Relaxed structures from a DFT study of these cases:
- C in place of one Pt atom 1.0 Å below the Si-terminated PtSi(011) surface; axes b < a < c
- C in place of one Pt atom 4.0 Å below the Si-terminated PtSi(011) surface; axes b < a < c

They can include metastable forms, forms that only their symmetry keeps from distorting, and reference structures, such as a clean host or a free molecule. Many lattices were held, and may come from another functional. Learned potentials proposed many of the starting structures, and made any amorphous part.

A slab (1 C, 31 Pt and 32 Si atoms), relaxed in rev-vdW-DF2 with the first 20 atoms held:
64
Lattice="8.9815 0 0 -1.863 8.7861 0 0 0 24.9" pbc="T T F"
Si 0.197 2.176 5.5
Si 5.962 3.749 5.5
Si 3.756 6.569 5.5
Si 0.54 8.143 5.5
Pt 2.426 1.629 6.359
Pt 6.959 1.682 6.359
Pt 5.985 6.022 6.359
Pt 1.537 6.075 6.359
Pt -0.69 4.241 6.709
Pt 3.758 4.189 6.709
Pt -1.664 8.582 6.709
Pt 2.869 8.634 6.709
Si 4.755 2.121 7.567
Si 1.539 3.695 7.567
Si -0.667 6.514 7.567
Si 5.098 8.088 7.567
Si 1.659 0.991 8.597
Si 7.425 2.565 8.597
Si 5.218 5.384 8.597
Si 2.002 6.958 8.597
Pt 3.867 0.461 9.511
Pt 8.392 0.521 9.529
Pt 2.978 4.926 9.543
Pt 7.434 4.869 9.484
Pt 0.727 3.077 9.762
Pt 5.204 3.053 9.803
Pt -0.223 7.44 9.817
Pt 4.288 7.481 9.798
Si 2.975 2.555 10.595
Si 0.743 5.35 10.648
Si 6.534 6.95 10.601
Si 6.146 0.955 10.673
Si -0.158 1.428 11.74
Si 6.594 4.242 11.708
Si 3.406 5.839 11.77
Si 1.238 8.64 11.761
Pt -0.154 3.74 12.514
Pt 4.386 3.742 12.617
Pt 2.148 1.936 12.74
Pt 3.423 8.108 12.744
Pt -1.014 8.18 12.67
Pt 1.193 6.308 12.825
Pt 5.72 6.32 12.75
Pt 6.624 1.888 12.901
Si 2.087 4.186 13.676
Si -1.036 5.827 13.708
Si 5.726 8.606 13.69
Si 4.367 1.431 13.761
Si 7.844 3.07 14.856
Si 4.691 4.64 14.9
Si 0.929 0.301 15.039
Si 2.49 7.615 15.168
Pt 1.124 2.695 15.465
Pt 4.732 6.978 15.459
C 6.179 8.727 15.528
Pt 5.598 2.502 15.647
Pt 0.187 6.963 15.622
Pt 3.217 0.845 15.727
Pt 2.471 5.185 15.793
Pt 6.938 5.186 15.758
Si 6.739 0.571 16.697
Si 3.404 3.053 16.725
Si 0.195 4.656 16.674
Si 6.89 7.443 16.862

A slab (1 C, 31 Pt and 32 Si atoms), relaxed in rev-vdW-DF2 with the first 20 atoms held:
64
Lattice="8.9815 0 0 -1.863 8.7861 0 0 0 24.9" pbc="T T F"
Si 0.197 2.176 5.5
Si 5.962 3.749 5.5
Si 3.756 6.569 5.5
Si 0.54 8.143 5.5
Pt 2.426 1.629 6.359
Pt 6.959 1.682 6.359
Pt 5.985 6.022 6.359
Pt 1.537 6.075 6.359
Pt -0.69 4.241 6.709
Pt 3.758 4.189 6.709
Pt -1.664 8.582 6.709
Pt 2.869 8.634 6.709
Si 4.755 2.121 7.567
Si 1.539 3.695 7.567
Si -0.667 6.514 7.567
Si 5.098 8.088 7.567
Si 1.659 0.991 8.597
Si 7.425 2.565 8.597
Si 5.218 5.384 8.597
Si 2.002 6.958 8.597
Pt 3.87 0.472 9.486
Pt 8.396 0.53 9.547
Pt 2.976 4.92 9.543
Pt 7.424 4.864 9.505
Pt 5.213 3.045 9.825
Pt 0.727 3.072 9.751
Pt -0.22 7.434 9.803
Pt 4.288 7.49 9.79
Si 2.977 2.558 10.597
Si 6.527 6.944 10.608
Si 6.167 0.965 10.7
Si 0.717 5.324 10.662
Si 3.413 5.85 11.747
Si 1.2 8.65 11.715
Si -0.146 1.465 11.76
Si 6.659 4.241 11.762
Pt -0.093 3.767 12.591
Pt 4.438 3.784 12.644
Pt -1.039 8.135 12.572
Pt 3.403 8.155 12.625
Pt 2.162 1.935 12.75
Pt 1.19 6.313 12.832
Pt 5.697 6.327 12.79
Pt 6.689 1.917 12.943
Si 4.402 1.512 13.73
Si 2.15 4.207 13.653
Si -1.053 5.786 13.741
Si 5.716 8.572 13.691
Si 1.061 0.242 14.878
Si 4.704 4.759 14.944
Si 2.43 7.604 14.904
Si 7.8 1.937 15.427
Pt 1.09 2.69 15.386
C 8.152 0.072 15.518
Pt 0.215 6.967 15.638
Pt 4.686 7.221 15.578
Pt 3.273 0.904 15.736
Pt 5.569 2.604 15.715
Pt 2.464 5.239 15.758
Pt 6.881 5.312 15.827
Si 0.106 4.599 16.4
Si 5.467 0.37 16.787
Si 3.327 3.162 16.778
Si 6.981 7.554 16.809

A slab (1 C, 31 Pt and 32 Si atoms), relaxed in rev-vdW-DF2 with the first 20 atoms held:
64
Lattice="8.9815 0 0 -1.863 8.7861 0 0 0 24.9" pbc="T T F"
Si 0.197 2.176 5.5
Si 5.962 3.749 5.5
Si 3.756 6.569 5.5
Si 0.54 8.143 5.5
Pt 2.426 1.629 6.359
Pt 6.959 1.682 6.359
Pt 5.985 6.022 6.359
Pt 1.537 6.075 6.359
Pt -0.69 4.241 6.709
Pt 3.758 4.189 6.709
Pt -1.664 8.582 6.709
Pt 2.869 8.634 6.709
Si 4.755 2.121 7.567
Si 1.539 3.695 7.567
Si -0.667 6.514 7.567
Si 5.098 8.088 7.567
Si 1.659 0.991 8.597
Si 7.425 2.565 8.597
Si 5.218 5.384 8.597
Si 2.002 6.958 8.597
Pt 3.887 0.466 9.45
Pt 8.372 0.507 9.501
Pt 2.966 4.916 9.478
Pt 7.393 4.879 9.629
Pt 0.692 3.069 9.803
Pt 5.193 3.064 9.769
Pt -0.259 7.428 9.777
Pt 4.348 7.426 9.896
Si 2.973 2.59 10.572
Si 0.771 5.373 10.614
Si 6.174 0.956 10.652
Si 6.538 6.911 10.826
Si 1.273 8.724 11.645
Si -0.158 1.464 11.717
Si 6.538 4.068 11.744
Si 3.469 5.858 11.726
Pt -0.214 3.757 12.613
Pt 3.374 8.117 12.618
Pt -0.832 8.394 12.551
Pt 4.408 3.879 12.674
C 6.636 6.848 12.716
Pt 2.22 2.056 12.775
Pt 1.193 6.288 12.786
Pt 6.678 1.8 12.853
Si 4.397 1.449 13.7
Si 2.074 4.236 13.734
Si -1.068 5.875 13.67
Si 5.466 7.889 13.709
Si 1.2 0.317 14.854
Si 7.971 3.08 14.885
Si 4.748 4.673 14.943
Si 2.554 7.497 14.908
Pt 7.872 0.685 15.513
Pt 0.247 6.946 15.524
Pt 5.689 2.523 15.58
Pt 1.268 2.628 15.562
Pt 3.426 0.813 15.782
Pt 6.999 5.165 15.761
Pt 4.789 6.935 15.813
Pt 2.49 5.199 15.851
Si 5.661 0.303 16.729
Si 0.255 4.658 16.726
Si 7.068 7.505 16.699
Si 3.482 3.095 16.769
